Relaxed structures from a DFT study of Ti(OiPr)4 adsorbed on β-Si3N4(0001) with 6.0 OH and 6.0 NH per nm²

They can include metastable forms and reference structures, such as a clean host or a free molecule. Learned potentials proposed many of the starting structures, and made any amorphous part.

A slab (C12H64N60O13Si45Ti), relaxed in r2SCAN+rVV10 with the first 60 atoms held:
195
Lattice="13.1581 0 0 -6.5791 11.3953 0 0 0 32" pbc="T T F"
H 10.907 0.976 5
H 6.859 1.361 5
H 1.971 1.461 5
H 4.328 4.775 5
H 0.28 5.159 5
H 8.55 5.26 5
H -2.251 8.573 5
H 6.859 8.957 5
H 1.971 9.058 5
H 4.546 1.866 5.36
H -0.657 2.727 5.36
H 9.268 3.005 5.359
H -2.033 5.664 5.36
H 5.922 6.525 5.36
H 2.689 6.803 5.359
H 4.546 9.463 5.36
H -0.657 10.323 5.36
H -3.89 10.602 5.359
N 8.772 0 6.197
Si 10.487 0.212 6.197
Si 7.731 1.379 6.197
Si 1.52 2.207 6.197
N -0.203 2.392 6.197
N 4.609 2.426 6.197
N 8.752 2.779 6.197
N 2.193 3.798 6.197
Si 3.908 4.011 6.197
Si 1.152 5.177 6.197
Si 8.099 6.006 6.197
N -1.97 6.225 6.197
N 6.376 6.191 6.197
N 2.173 6.577 6.197
N -4.386 7.597 6.197
Si -2.672 7.809 6.197
Si 7.731 8.975 6.197
Si 1.52 9.804 6.197
N -0.203 9.989 6.197
N 4.609 10.023 6.197
N -4.406 10.375 6.197
N 4.386 0 7.649
N 10.985 1.02 7.649
N 1.97 1.372 7.649
N 6.782 1.406 7.649
Si 5.059 1.591 7.649
Si -1.152 2.42 7.649
Si 9.251 3.586 7.649
N -2.193 3.799 7.649
N 4.406 4.818 7.649
N 0.203 5.205 7.649
N 8.549 5.171 7.649
Si -1.52 5.389 7.649
Si 5.427 6.218 7.649
Si 2.672 7.384 7.649
N 4.386 7.597 7.649
N -2.173 8.617 7.649
N 1.97 8.969 7.649
N 6.782 9.003 7.649
Si 5.059 9.188 7.649
Si -1.152 10.017 7.649
Si -3.908 11.183 7.649
Si 10.494 0.195 9.096
Si 7.74 1.386 9.1
Si 1.501 2.209 9.096
N -0.224 2.401 9.099
N 4.619 2.412 9.104
N 8.758 2.793 9.102
N 2.189 3.796 9.115
Si 3.91 3.998 9.1
Si 1.158 5.187 9.097
Si 8.088 6.012 9.1
N -1.967 6.211 9.097
N 6.36 6.187 9.104
N 2.186 6.586 9.098
N -4.385 7.602 9.114
Si -2.666 7.799 9.097
Si 7.741 8.99 9.096
Si 1.508 9.804 9.098
N -0.218 9.995 9.098
N 4.611 10 9.1
N -4.388 10.389 9.1
N 2.196 11.393 9.118
N 11.001 0.991 10.545
N 1.935 1.371 10.545
N 0.211 5.224 10.544
N 8.549 5.194 10.548
N -2.16 8.601 10.545
N 1.95 8.966 10.546
N 6.799 9.029 10.546
N 6.802 1.4 10.553
Si 5.087 1.601 10.575
Si -1.177 2.412 10.558
Si 9.228 3.609 10.569
N 4.391 4.8 10.552
Si -1.51 5.388 10.56
Si 5.426 6.183 10.577
Si 2.672 7.393 10.561
Si 5.079 9.17 10.559
Si -1.16 10.011 10.561
Si -3.907 11.205 10.561
N 4.391 0.01 10.673
N 10.953 3.801 10.665
N 4.394 7.582 10.672
Si 10.478 0.216 12.008
Si 7.729 1.351 12.022
Si 1.522 2.214 12.005
N -0.183 2.426 11.966
N 4.593 2.48 11.969
N 8.711 2.738 11.953
Si 3.879 4.028 12.021
Si 1.141 5.154 12.008
Si 8.136 6.009 12.028
N 6.439 6.161 11.964
N -2 6.254 11.969
N 2.167 6.532 11.969
Si -2.686 7.828 12.009
Si 7.732 8.958 12.009
Si 1.545 9.808 12.011
N -0.161 10.009 11.969
N 4.566 10.026 11.964
N -4.394 10.336 11.968
N 2.174 3.79 12.126
N -4.381 7.61 12.126
N 2.205 11.386 12.138
H -0.477 3.157 12.613
H -2.485 5.638 12.623
H 2.944 6.418 12.621
H 4.083 9.406 12.613
H -3.615 10.226 12.617
H -0.456 10.731 12.626
H 4.28 1.859 12.711
H 9.364 2.844 12.722
H 6.047 6.701 12.729
H 1.855 0.4 13.157
H 11.89 1.405 13.157
H -0.575 5.758 13.208
H 1.882 8.015 13.202
H -1.306 9.012 13.215
H 6.005 9.581 13.171
O 10.997 1.044 13.316
O 1.992 1.354 13.31
O 4.185 4.936 13.337
O 0.158 5.126 13.316
O 8.794 5.28 13.325
O -2.221 8.698 13.316
O 2.06 8.966 13.317
O 6.753 8.972 13.317
O 6.797 1.189 13.354
H 6.267 1.909 13.724
H 8.42 4.538 13.83
H 5.055 5.018 13.766
H 4.488 0.315 14.506
H 9.164 1.778 14.554
H 5.433 7.324 14.618
H 3.368 2.513 14.878
H 10.738 3.641 15.029
O 8.126 3.405 15.219
O 6.108 5.482 15.157
O 5.341 2.665 15.36
C 4.129 0.603 15.496
C 9.066 2.352 15.477
C 5.648 6.782 15.547
H 3.142 0.161 15.639
C 4.052 2.113 15.632
H 7.656 7.544 15.658
C 10.404 2.971 15.824
H 3.615 6.105 15.79
H 11.156 2.191 15.949
Ti 6.531 3.898 15.942
H 4.815 0.188 16.238
H 7.572 1.006 16.252
C 6.76 7.506 16.278
C 4.369 6.658 16.354
C 8.54 1.414 16.549
H 6.459 8.53 16.506
H 3.97 7.648 16.584
H 9.231 0.58 16.681
H 10.33 3.55 16.748
C 3.574 2.541 17.007
H 3.534 3.63 17.08
H 2.573 2.15 17.193
H 6.99 6.989 17.214
H 4.565 6.135 17.294
H 8.437 1.932 17.506
O 6.551 4.034 17.71
H 4.248 2.163 17.781
H 8.888 3.844 18.941
C 6.735 3.941 19.107
H 8.243 5.474 19.184
H 6.638 2.879 19.375
H 4.66 4.389 19.5
C 8.129 4.425 19.465
H 5.738 5.795 19.556
C 5.647 4.736 19.806
H 8.3 4.332 20.539
H 5.734 4.628 20.889

A slab (C12H64N60O13Si45Ti), relaxed in r2SCAN+rVV10 with the first 60 atoms held:
195
Lattice="13.1581 0 0 -6.5791 11.3953 0 0 0 32" pbc="T T F"
H 10.907 0.976 5
H 6.859 1.361 5
H 1.971 1.461 5
H 4.328 4.775 5
H 0.28 5.159 5
H 8.55 5.26 5
H -2.251 8.573 5
H 6.859 8.957 5
H 1.971 9.058 5
H 4.546 1.866 5.36
H -0.657 2.727 5.36
H 9.268 3.005 5.359
H -2.033 5.664 5.36
H 5.922 6.525 5.36
H 2.689 6.803 5.359
H 4.546 9.463 5.36
H -0.657 10.323 5.36
H -3.89 10.602 5.359
N 8.772 0 6.197
Si 10.487 0.212 6.197
Si 7.731 1.379 6.197
Si 1.52 2.207 6.197
N -0.203 2.392 6.197
N 4.609 2.426 6.197
N 8.752 2.779 6.197
N 2.193 3.798 6.197
Si 3.908 4.011 6.197
Si 1.152 5.177 6.197
Si 8.099 6.006 6.197
N -1.97 6.225 6.197
N 6.376 6.191 6.197
N 2.173 6.577 6.197
N -4.386 7.597 6.197
Si -2.672 7.809 6.197
Si 7.731 8.975 6.197
Si 1.52 9.804 6.197
N -0.203 9.989 6.197
N 4.609 10.023 6.197
N -4.406 10.375 6.197
N 4.386 0 7.649
N 10.985 1.02 7.649
N 1.97 1.372 7.649
N 6.782 1.406 7.649
Si 5.059 1.591 7.649
Si -1.152 2.42 7.649
Si 9.251 3.586 7.649
N -2.193 3.799 7.649
N 4.406 4.818 7.649
N 0.203 5.205 7.649
N 8.549 5.171 7.649
Si -1.52 5.389 7.649
Si 5.427 6.218 7.649
Si 2.672 7.384 7.649
N 4.386 7.597 7.649
N -2.173 8.617 7.649
N 1.97 8.969 7.649
N 6.782 9.003 7.649
Si 5.059 9.188 7.649
Si -1.152 10.017 7.649
Si -3.908 11.183 7.649
Si 10.493 0.195 9.097
Si 7.74 1.387 9.1
Si 1.499 2.207 9.097
N -0.226 2.399 9.101
N 4.617 2.414 9.101
N 8.759 2.794 9.103
N 2.186 3.795 9.117
Si 3.905 3.999 9.097
Si 1.157 5.188 9.098
Si 8.09 6.012 9.098
N -1.965 6.21 9.098
N 6.361 6.187 9.103
N 2.184 6.588 9.099
N -4.385 7.603 9.115
Si -2.665 7.798 9.097
Si 7.74 8.991 9.098
Si 1.507 9.804 9.098
N -0.218 9.995 9.098
N 4.612 10.001 9.101
N -4.389 10.388 9.098
N 2.196 11.392 9.118
N 10.996 0.99 10.548
N 1.933 1.369 10.546
N 4.378 4.809 10.548
N 0.214 5.226 10.549
N 8.561 5.198 10.546
N -2.156 8.598 10.545
N 1.944 8.965 10.55
N 6.798 9.032 10.549
N 6.801 1.404 10.55
Si 5.086 1.597 10.566
Si -1.175 2.407 10.561
Si 9.231 3.608 10.57
Si -1.509 5.386 10.562
Si 5.423 6.188 10.571
Si 2.671 7.395 10.562
Si 5.078 9.174 10.563
Si -1.161 10.01 10.559
Si -3.907 11.203 10.559
N 4.39 0.007 10.663
N 10.956 3.798 10.671
N 4.39 7.586 10.665
N 6.444 6.167 11.94
Si 10.467 0.218 12.012
Si 7.721 1.358 12.026
Si 1.526 2.207 12.009
N -0.18 2.418 11.969
N 4.573 2.468 11.952
N 8.71 2.743 11.959
Si 3.88 4.023 12.008
Si 1.144 5.151 12.014
Si 8.13 6.021 12.015
N -2.002 6.25 11.973
N 2.178 6.524 11.972
Si -2.683 7.828 12.011
Si 7.729 8.959 12.015
Si 1.538 9.812 12.013
N -0.167 10.013 11.97
N 4.562 10.031 11.968
N -4.391 10.334 11.966
N 2.174 3.787 12.138
N -4.377 7.613 12.128
N 2.195 11.39 12.139
H -0.475 3.149 12.616
H -2.491 5.635 12.624
H 2.941 6.447 12.642
H 4.091 9.408 12.623
H -3.611 10.224 12.614
H -0.466 10.738 12.623
H 4.272 1.84 12.69
H 9.385 2.794 12.716
H 5.968 6.469 12.782
H 1.862 0.395 13.167
H 11.873 1.4 13.171
H -0.577 5.758 13.204
H 1.862 8.025 13.224
H -1.302 9.015 13.212
H 6.01 9.586 13.187
O 10.97 1.062 13.316
O 6.764 1.221 13.341
O 2.003 1.35 13.316
O 4.325 4.917 13.306
O 0.159 5.13 13.32
O -2.215 8.693 13.319
O 2.051 8.973 13.321
O 6.767 8.99 13.332
O 8.729 5.307 13.352
H 6.289 1.99 13.691
H 8.399 4.476 13.733
H 4.829 4.412 13.978
H 3.467 2.644 14.613
H 10.256 3.126 14.611
H 7.129 6.973 14.863
H 4.652 6.812 15.023
H 4.726 0.563 15.111
O 5.398 3.129 15.08
O 8.311 3.353 15.172
C 4.118 2.6 15.491
C 9.681 3.148 15.546
H 5.194 8.44 15.463
H 9.43 1.013 15.591
C 6.65 6.904 15.846
C 5.215 7.391 15.758
C 4.277 1.153 15.912
H 10.005 5.256 15.864
H 3.301 0.725 16.146
Ti 6.807 3.773 16.106
C 9.817 1.804 16.232
H 3.443 4.513 16.23
O 6.648 5.531 16.224
H 10.868 1.592 16.437
C 10.161 4.314 16.391
H 7.541 8.734 16.522
C 3.514 3.478 16.571
H -1.933 4.21 16.613
H 4.725 7.289 16.73
H 4.917 1.081 16.795
H 2.509 3.13 16.816
C 7.475 7.693 16.843
H 8.486 7.288 16.909
H 9.265 1.807 17.175
H 9.615 4.346 17.339
H 4.121 3.444 17.48
O 6.869 3.026 17.725
H 7.013 7.658 17.833
C 6.973 3.095 19.136
H 7.241 5.238 19.146
H 6.372 1.034 19.346
H 8.022 2.889 19.388
H 5.567 4.712 19.367
H 5.048 2.199 19.503
C 6.607 4.487 19.619
C 6.097 2.012 19.741
H 6.726 4.559 20.701
H 6.208 1.995 20.826

A slab (C12H64N60O13Si45Ti), relaxed in r2SCAN+rVV10 with the first 60 atoms held:
195
Lattice="13.1581 0 0 -6.5791 11.3953 0 0 0 32" pbc="T T F"
H 10.907 0.976 5
H 6.859 1.361 5
H 1.971 1.461 5
H 4.328 4.775 5
H 0.28 5.159 5
H 8.55 5.26 5
H -2.251 8.573 5
H 6.859 8.957 5
H 1.971 9.058 5
H 4.546 1.866 5.36
H -0.657 2.727 5.36
H 9.268 3.005 5.359
H -2.033 5.664 5.36
H 5.922 6.525 5.36
H 2.689 6.803 5.359
H 4.546 9.463 5.36
H -0.657 10.323 5.36
H -3.89 10.602 5.359
N 8.772 0 6.197
Si 10.487 0.212 6.197
Si 7.731 1.379 6.197
Si 1.52 2.207 6.197
N -0.203 2.392 6.197
N 4.609 2.426 6.197
N 8.752 2.779 6.197
N 2.193 3.798 6.197
Si 3.908 4.011 6.197
Si 1.152 5.177 6.197
Si 8.099 6.006 6.197
N -1.97 6.225 6.197
N 6.376 6.191 6.197
N 2.173 6.577 6.197
N -4.386 7.597 6.197
Si -2.672 7.809 6.197
Si 7.731 8.975 6.197
Si 1.52 9.804 6.197
N -0.203 9.989 6.197
N 4.609 10.023 6.197
N -4.406 10.375 6.197
N 4.386 0 7.649
N 10.985 1.02 7.649
N 1.97 1.372 7.649
N 6.782 1.406 7.649
Si 5.059 1.591 7.649
Si -1.152 2.42 7.649
Si 9.251 3.586 7.649
N -2.193 3.799 7.649
N 4.406 4.818 7.649
N 0.203 5.205 7.649
N 8.549 5.171 7.649
Si -1.52 5.389 7.649
Si 5.427 6.218 7.649
Si 2.672 7.384 7.649
N 4.386 7.597 7.649
N -2.173 8.617 7.649
N 1.97 8.969 7.649
N 6.782 9.003 7.649
Si 5.059 9.188 7.649
Si -1.152 10.017 7.649
Si -3.908 11.183 7.649
N 8.771 0 9.128
Si 10.493 0.198 9.101
Si 7.738 1.39 9.101
Si 1.508 2.213 9.1
N -0.22 2.4 9.1
N 4.615 2.407 9.102
N 8.765 2.791 9.1
N 2.194 3.802 9.116
Si 3.915 3.995 9.098
Si 1.161 5.192 9.096
Si 8.085 6.008 9.097
N -1.965 6.208 9.099
N 6.36 6.187 9.098
N 2.184 6.591 9.1
N -4.38 7.593 9.114
Si -2.663 7.798 9.1
Si 7.741 8.981 9.097
Si 1.502 9.805 9.1
N -0.223 9.999 9.1
N 4.616 10.006 9.099
N -4.401 10.39 9.1
N 0.219 5.23 10.548
N 6.799 8.98 10.54
N 10.987 1.003 10.554
N 1.945 1.389 10.557
N 6.802 1.432 10.559
Si 5.076 1.583 10.566
Si -1.172 2.413 10.553
Si 9.243 3.606 10.56
N 4.422 4.782 10.552
N 8.514 5.171 10.55
Si -1.502 5.395 10.563
Si 5.414 6.197 10.559
Si 2.668 7.408 10.561
N 4.386 7.583 10.645
N -2.158 8.592 10.551
N 1.939 8.973 10.55
Si 5.084 9.169 10.555
Si -1.167 10.008 10.565
Si -3.929 11.203 10.568
N 4.377 0.002 10.662
N -2.196 3.806 10.661
N 4.553 10.027 11.919
N -4.44 10.325 11.937
Si 10.493 0.19 12.018
Si 7.739 1.358 12.026
Si 1.523 2.214 12.027
N -0.186 2.439 11.978
N 4.558 2.434 11.978
N 8.768 2.734 11.973
Si 3.884 4.014 12.015
Si 1.157 5.163 12.009
Si 8.11 6.019 12.013
N -2.014 6.25 11.97
N 6.405 6.217 11.974
N 2.186 6.533 11.968
Si -2.697 7.833 12.02
Si 7.718 8.956 12.014
Si 1.55 9.815 12.024
N -0.157 10.038 11.959
N 2.188 3.8 12.129
N 8.768 7.592 12.135
N 8.789 0.007 12.186
H 4.111 1.806 12.644
H 9.543 2.651 12.63
H -0.458 3.199 12.605
H -2.486 5.627 12.627
H 2.959 6.438 12.626
H 6.088 6.926 12.634
H -0.474 10.736 12.631
H -3.839 10.477 12.739
H 4.461 9.463 12.756
H 11.948 1.476 12.978
H 6.024 1.976 13.234
H 8.451 4.224 13.205
H 5.261 5.197 13.23
H -0.569 5.761 13.21
H 1.836 7.996 13.184
H -1.309 8.991 13.249
O 11.124 1.017 13.291
O 6.756 1.343 13.331
O 2.007 1.403 13.348
O 4.347 4.88 13.321
O 0.167 5.131 13.309
O 8.624 5.175 13.316
O -2.223 8.675 13.335
O 1.999 8.945 13.324
O 6.74 8.906 13.317
H 1.346 0.83 13.796
H 6.584 9.758 13.779
H 10.801 3.511 14.128
H -4.489 10.254 14.778
O -6.293 11.202 14.888
H 9.083 1.994 15.098
C 10.768 3.359 15.222
H 3.942 8.313 15.177
H 8.636 3.686 15.424
O 11.717 2.362 15.538
H -2.64 5.474 15.534
H 2.076 9.916 15.498
O 3.829 10.91 15.468
C 9.373 2.906 15.624
C -5.158 10.607 15.574
Ti 11.86 0.555 15.669
H -0.958 4.909 15.658
H 2.422 1.121 15.806
H 7.062 8.669 15.785
C -1.996 4.667 15.888
C 2.971 9.987 16.125
C 3.644 8.627 16.179
C 2.162 0.247 16.402
C 7.583 9.403 16.399
H 2.963 7.876 16.584
H 9.361 2.698 16.697
H 4.533 8.671 16.812
H -4.687 8.924 16.817
H -3.496 11.205 16.793
H -2.108 4.588 16.972
H 1.546 0.563 17.244
H 6.937 9.712 17.223
H 8.736 0.103 17.433
O 12.185 0.389 17.42
C 2.582 10.495 17.502
H -0.645 2.941 17.943
H 1.834 9.835 17.946
H 3.452 10.523 18.16
C 12.08 0.972 18.708
H 0.747 2.128 18.671
C -0.329 2.293 18.759
H 11.013 1.161 18.893
H -6.088 11.161 19.555
H -0.521 2.797 19.708
H 5.461 10.43 19.668
C 6.013 11.369 19.732
H 12.483 0.374 20.741

A slab (C12H64N60O13Si45Ti), relaxed in r2SCAN+rVV10 with the first 60 atoms held:
195
Lattice="13.1581 0 0 -6.5791 11.3953 0 0 0 32" pbc="T T F"
H 10.907 0.976 5
H 6.859 1.361 5
H 1.971 1.461 5
H 4.328 4.775 5
H 0.28 5.159 5
H 8.55 5.26 5
H -2.251 8.573 5
H 6.859 8.957 5
H 1.971 9.058 5
H 4.546 1.866 5.36
H -0.657 2.727 5.36
H 9.268 3.005 5.359
H -2.033 5.664 5.36
H 5.922 6.525 5.36
H 2.689 6.803 5.359
H 4.546 9.463 5.36
H -0.657 10.323 5.36
H -3.89 10.602 5.359
N 8.772 0 6.197
Si 10.487 0.212 6.197
Si 7.731 1.379 6.197
Si 1.52 2.207 6.197
N -0.203 2.392 6.197
N 4.609 2.426 6.197
N 8.752 2.779 6.197
N 2.193 3.798 6.197
Si 3.908 4.011 6.197
Si 1.152 5.177 6.197
Si 8.099 6.006 6.197
N -1.97 6.225 6.197
N 6.376 6.191 6.197
N 2.173 6.577 6.197
N -4.386 7.597 6.197
Si -2.672 7.809 6.197
Si 7.731 8.975 6.197
Si 1.52 9.804 6.197
N -0.203 9.989 6.197
N 4.609 10.023 6.197
N -4.406 10.375 6.197
N 4.386 0 7.649
N 10.985 1.02 7.649
N 1.97 1.372 7.649
N 6.782 1.406 7.649
Si 5.059 1.591 7.649
Si -1.152 2.42 7.649
Si 9.251 3.586 7.649
N -2.193 3.799 7.649
N 4.406 4.818 7.649
N 0.203 5.205 7.649
N 8.549 5.171 7.649
Si -1.52 5.389 7.649
Si 5.427 6.218 7.649
Si 2.672 7.384 7.649
N 4.386 7.597 7.649
N -2.173 8.617 7.649
N 1.97 8.969 7.649
N 6.782 9.003 7.649
Si 5.059 9.188 7.649
Si -1.152 10.017 7.649
Si -3.908 11.183 7.649
N 8.772 0.005 9.115
Si 10.492 0.202 9.097
Si 7.742 1.394 9.096
Si 1.508 2.208 9.097
N -0.218 2.398 9.098
N 4.612 2.403 9.101
N 8.771 2.792 9.1
N 2.197 3.796 9.115
Si 3.915 3.994 9.097
Si 1.161 5.184 9.099
Si 8.08 6.008 9.097
N -1.96 6.212 9.104
N 6.355 6.199 9.1
N 2.179 6.591 9.103
N 8.768 7.595 9.115
Si -2.67 7.798 9.1
Si 7.737 8.985 9.096
Si 1.509 9.809 9.098
N -0.219 9.987 9.104
N 4.611 10.008 9.097
N -4.394 10.385 9.097
N 10.998 1.006 10.544
N 1.951 1.368 10.543
N 6.799 1.434 10.546
N 4.422 4.789 10.547
N 0.223 5.193 10.548
N 8.516 5.171 10.546
N -2.193 8.606 10.55
N 1.97 8.991 10.547
N 6.788 9.021 10.543
Si 5.079 1.576 10.561
Si -1.159 2.416 10.56
Si 9.253 3.61 10.561
Si -1.49 5.404 10.575
Si 5.406 6.208 10.561
Si 2.646 7.403 10.573
Si 5.067 9.183 10.559
Si -1.155 9.985 10.574
Si -3.908 11.191 10.56
N -2.187 3.811 10.674
N 4.372 7.596 10.673
N -2.186 11.383 10.672
Si 10.474 0.233 12.007
Si 7.732 1.365 12.009
Si 1.544 2.208 12.007
N -0.162 2.405 11.968
N 4.572 2.433 11.969
N 8.765 2.741 11.969
Si 3.897 4.015 12.009
Si 1.145 5.139 12.02
Si 8.111 6.014 12.009
N 6.402 6.218 11.969
N -1.978 6.294 11.962
N 2.12 6.534 11.959
Si -2.698 7.837 12.024
Si 7.719 8.954 12.008
Si 1.555 9.815 12.019
N -0.14 9.964 11.961
N 4.577 10.052 11.968
N -4.416 10.333 11.968
N 8.778 0.017 12.127
N 2.207 3.783 12.126
N 8.754 7.593 12.126
H 4.084 1.812 12.615
H 9.546 2.629 12.614
H -0.452 3.134 12.621
H 6.109 6.952 12.614
H 4.09 9.436 12.62
H -3.641 10.22 12.623
H -2.242 5.682 12.727
H 2.78 6.616 12.726
H -0.541 10.493 12.728
H 1.88 0.418 13.202
H 11.855 1.42 13.202
H 6.002 1.983 13.165
H 8.44 4.206 13.165
H 5.296 5.205 13.165
H 5.999 9.556 13.199
O 10.943 1.099 13.316
O 2.059 1.369 13.316
O 6.754 1.379 13.318
O 0.197 4.941 13.329
O 4.398 4.856 13.318
O 8.591 5.159 13.316
O -2.401 8.762 13.331
O 6.733 8.925 13.314
O 2.202 9.09 13.327
H -0.267 5.658 13.794
H 1.813 8.335 13.802
H -1.565 8.805 13.825
H -2.453 4.899 14.656
H 3.534 6.741 14.661
H -0.922 11.108 14.769
O -1.142 6.355 15.198
O 1.63 7.223 15.194
O -0.51 9.173 15.241
H 1.505 10.876 15.217
H 2.375 4.709 15.427
H -3.714 6.87 15.428
C -2.144 5.407 15.577
C 2.935 6.78 15.579
C -0.582 10.544 15.646
Ti 0 7.568 15.917
C 0.8 11.033 16.033
H -0.673 3.91 16.07
C -3.338 6.143 16.148
H 3.58 8.779 16.06
C 2.841 5.38 16.15
H 7.352 0.705 16.261
H 3.836 4.995 16.378
H 9.016 5.441 16.372
H -2.567 10.276 16.447
C -1.544 4.385 16.524
C 3.555 7.792 16.524
H 10.882 3.611 16.762
H 4.576 7.501 16.776
C -1.605 10.69 16.756
H 1.153 10.493 16.919
H 4.835 0.348 17.006
H 2.247 5.388 17.069
H -3.053 6.661 17.069
H 2.972 7.854 17.447
H -1.235 4.87 17.455
O 0.027 7.556 17.686
H -1.265 10.162 17.651
C 0.01 7.631 19.099
H -2.054 8.268 19.134
H -1.821 6.524 19.342
H 1.935 6.666 19.3
H 0.549 5.566 19.378
H 0.405 8.619 19.37
C -1.42 7.508 19.593
C 0.915 6.553 19.668
H -1.457 7.632 20.677
H 0.932 6.609 20.758

The free adsorbate (C12H28O4Ti), relaxed in r2SCAN+rVV10:
45
C12H28O4Ti
Ti 0.228 0.337 -0.749
C -2.131 2.667 -1.156
C -0.694 3.11 -1.395
C -0.191 4.027 -0.293
O 0.159 1.987 -1.5
H -2.455 1.982 -1.941
H -2.21 2.156 -0.192
H -2.806 3.525 -1.142
H -0.64 3.638 -2.356
H -0.24 3.509 0.668
H 0.844 4.314 -0.48
H -0.799 4.932 -0.232
C -1.909 -2.938 -1.803
C -2.191 -1.555 -1.239
C -2.598 -1.602 0.224
O -1.044 -0.753 -1.406
H -1.598 -2.868 -2.845
H -1.108 -3.416 -1.234
H -2.799 -3.568 -1.745
H -3 -1.092 -1.82
H -2.769 -0.596 0.609
H -3.511 -2.187 0.35
H -1.806 -2.062 0.821
C -0.671 0.889 3.281
C 0.381 0.301 2.356
C 1.747 0.937 2.55
O -0.039 0.478 1.021
H -0.395 0.734 4.326
H -0.766 1.962 3.103
H -1.639 0.421 3.104
H 0.459 -0.78 2.544
H 1.685 2.013 2.374
H 2.466 0.515 1.847
H 2.111 0.771 3.566
C 1.998 -2.499 0.093
C 2.302 -1.742 -1.192
C 3.787 -1.722 -1.507
O 1.844 -0.405 -1.089
H 2.324 -3.538 0.019
H 0.925 -2.491 0.298
H 2.517 -2.031 0.933
H 1.763 -2.222 -2.022
H 4.167 -2.736 -1.64
H 3.973 -1.156 -2.42
H 4.334 -1.248 -0.69
